Relaxed point defects in Ca3BSbO3 (P63/mmc)

Each is one defect in a periodic cell, named by the atoms that it adds and removes. Nearby atoms may have rearranged, and its site needn't be the most stable one. Unless it was free, the lattice is the bulk crystal's, which may come from another functional.

One Sb vacancy (B8Ca24O24Sb7, charge +3), loosely relaxed in r2SCAN:
63
Lattice="10.264 0 0 5.132 8.8889 0 0 0 12.7812" pbc="T T T"
Ca 7.469 1.593 1.549
Ca 5.15 5.677 1.544
Ca 10.262 5.925 1.47
Ca 2.771 1.621 1.555
O 6.458 6.848 3.044
O 12.964 8.757 3.049
O 11.358 2.172 3.051
O 8.991 2.321 3.145
B 10.22 2.945 3.134
O 14.014 6.629 3.145
B 7.696 7.449 3.133
B 12.862 7.385 3.133
O 7.772 8.825 3.143
O 10.3 4.32 3.207
O 8.852 6.7 3.21
O 11.635 6.76 3.21
Ca 0 0.001 3.304
O 6.195 2.098 3.31
O 3.847 2.477 3.312
B 5.129 2.961 3.331
O 5.34 4.316 3.308
Ca 7.786 4.509 3.258
Ca 12.728 4.492 3.265
Ca 10.268 8.782 3.263
Ca 2.565 1.499 4.98
Ca 7.684 1.477 4.977
Ca 5.145 5.919 4.98
Ca 10.261 5.925 5.01
Sb 5.134 0.002 6.387
Sb 10.263 0.002 6.388
Sb 7.698 4.447 6.384
Sb 12.831 4.45 6.38
Ca 5.138 2.967 7.76
Ca 10.255 2.979 7.79
Ca 7.712 7.419 7.788
Ca 12.835 7.399 7.787
B 10.27 5.93 9.437
Ca 10.266 0.006 9.467
Ca 5.133 0.115 9.502
Ca 2.664 4.402 9.506
Ca 7.614 4.39 9.508
O 10.059 4.575 9.462
O 11.548 6.429 9.46
O 9.208 6.797 9.459
O 7.629 0.071 9.627
B 7.7 1.448 9.639
B 2.535 1.512 9.638
O 3.764 2.132 9.559
O 6.545 2.198 9.557
O 1.38 2.266 9.625
O 5.095 4.576 9.56
B 5.179 5.951 9.637
O 6.408 6.576 9.626
O 2.436 0.139 9.723
O 8.938 2.047 9.726
O 4.038 6.722 9.721
Ca 10.249 3.224 11.222
Ca 7.928 7.302 11.224
Ca 12.628 7.272 11.214
Ca 5.138 2.969 11.299
Sb 5.132 0.002 12.773
Sb 7.699 4.446 12.772
Sb 12.831 4.45 12.777

One Sb vacancy (B8Ca24O24Sb7, charge -1, atomic moments summing to 0.5 μB), relaxed in r2SCAN:
63
Lattice="10.264 0 0 5.132 8.8889 0 0 0 12.7812" pbc="T T T"
Ca 2.532 1.462 1.433
Ca 7.763 1.52 1.373
Ca 10.255 5.917 1.421
Ca 5.197 5.961 1.379
Ca 0.033 0.018 3.136
O 14.046 6.737 3.124
B 12.85 7.418 3.136
O 12.853 8.794 3.124
Ca 5.146 0.025 3.158
O 3.951 2.277 3.173
O 6.333 2.281 3.157
O 9.086 2.286 3.21
O 11.47 2.283 3.22
B 5.142 2.968 3.159
B 10.277 2.971 3.191
O 5.139 4.344 3.163
O 10.282 4.347 3.193
Ca 2.591 4.445 3.158
Ca 7.706 4.447 3.178
O 6.525 6.722 3.223
O 8.906 6.731 3.198
O 11.661 6.728 3.174
B 7.713 7.414 3.202
O 7.712 8.791 3.232
Ca 2.576 1.487 4.939
Ca 7.712 1.475 4.913
Ca 5.135 5.935 4.913
Ca 10.279 5.934 4.915
Sb 0.002 0.003 6.381
Sb 5.132 0.004 6.382
Sb 7.697 4.445 6.385
Sb 12.831 4.448 6.382
Ca 5.121 2.965 7.847
Ca 12.823 7.407 7.828
Ca 10.263 2.958 7.853
Ca 7.689 7.419 7.858
O 7.684 0.108 9.539
O 8.877 2.173 9.544
O 3.928 6.613 9.546
O 2.544 0.1 9.643
B 2.548 1.476 9.633
B 7.687 1.484 9.569
O 1.352 2.157 9.645
O 3.737 2.165 9.597
O 6.496 2.172 9.578
Ca 7.697 4.448 9.594
Ca 12.805 4.446 9.613
O 10.254 4.55 9.607
O 5.118 4.55 9.58
B 5.12 5.926 9.577
B 10.253 5.926 9.609
O 6.31 6.614 9.561
O 9.061 6.614 9.609
O 11.444 6.615 9.596
Ca 10.247 8.876 9.613
Ca 15.364 8.879 9.628
Ca 12.866 7.434 11.34
Ca 10.204 2.932 11.392
Ca 5.146 2.98 11.351
Ca 7.634 7.378 11.397
Sb 5.132 0.001 12.779
Sb 7.7 4.448 12.775
Sb 12.83 4.449 12.778

One Sb vacancy (B8Ca24O24Sb7, charge +2, atomic moments summing to 0.1 μB), relaxed in r2SCAN:
63
Lattice="10.264 0 0 5.132 8.8889 0 0 0 12.7812" pbc="T T T"
Ca 2.695 1.564 1.498
Ca 7.562 1.557 1.493
Ca 5.136 5.773 1.491
Ca 10.262 5.928 1.47
O 11.415 2.211 3.095
O 9.043 2.292 3.126
B 10.253 2.949 3.142
O 14.022 6.687 3.128
O 6.472 6.789 3.086
B 7.692 7.426 3.143
B 12.845 7.404 3.14
O 7.728 8.802 3.131
O 12.902 8.779 3.097
Ca 10.261 0.003 3.231
O 10.294 4.323 3.197
Ca 7.741 4.469 3.233
Ca 12.788 4.475 3.245
O 8.86 6.702 3.194
O 11.634 6.756 3.198
Ca 10.263 8.84 3.244
O 6.272 2.208 3.253
O 3.903 2.348 3.258
B 5.129 2.966 3.266
O 5.215 4.335 3.251
Ca 2.56 1.487 4.96
Ca 7.699 1.476 4.956
Ca 5.138 5.93 4.955
Ca 10.265 5.924 4.981
Sb 0.003 0.003 6.381
Sb 5.133 0.007 6.378
Sb 2.568 4.446 6.382
Sb 7.698 4.447 6.385
Ca 5.139 2.971 7.786
Ca 10.261 2.967 7.816
Ca 7.7 7.417 7.814
Ca 12.842 7.411 7.816
Ca 0.005 0.009 9.542
Ca 5.141 0.052 9.532
Ca 2.612 4.424 9.533
Ca 7.661 4.426 9.533
O 10.189 4.565 9.519
B 10.27 5.934 9.501
O 11.499 6.543 9.51
O 9.124 6.69 9.517
O 7.672 0.095 9.634
B 2.553 1.492 9.63
B 7.71 1.472 9.628
O 3.763 2.141 9.568
O 1.379 2.213 9.638
O 6.542 2.195 9.569
O 5.105 4.571 9.572
B 5.151 5.945 9.625
O 6.359 6.607 9.641
O 2.502 0.116 9.672
O 8.93 2.11 9.682
O 3.99 6.683 9.672
Ca 5.138 2.97 11.297
Ca 10.265 3.123 11.273
Ca 7.842 7.34 11.274
Ca 12.703 7.332 11.265
Sb 5.135 0.002 12.773
Sb 7.699 4.449 12.774
Sb 12.831 4.451 12.77
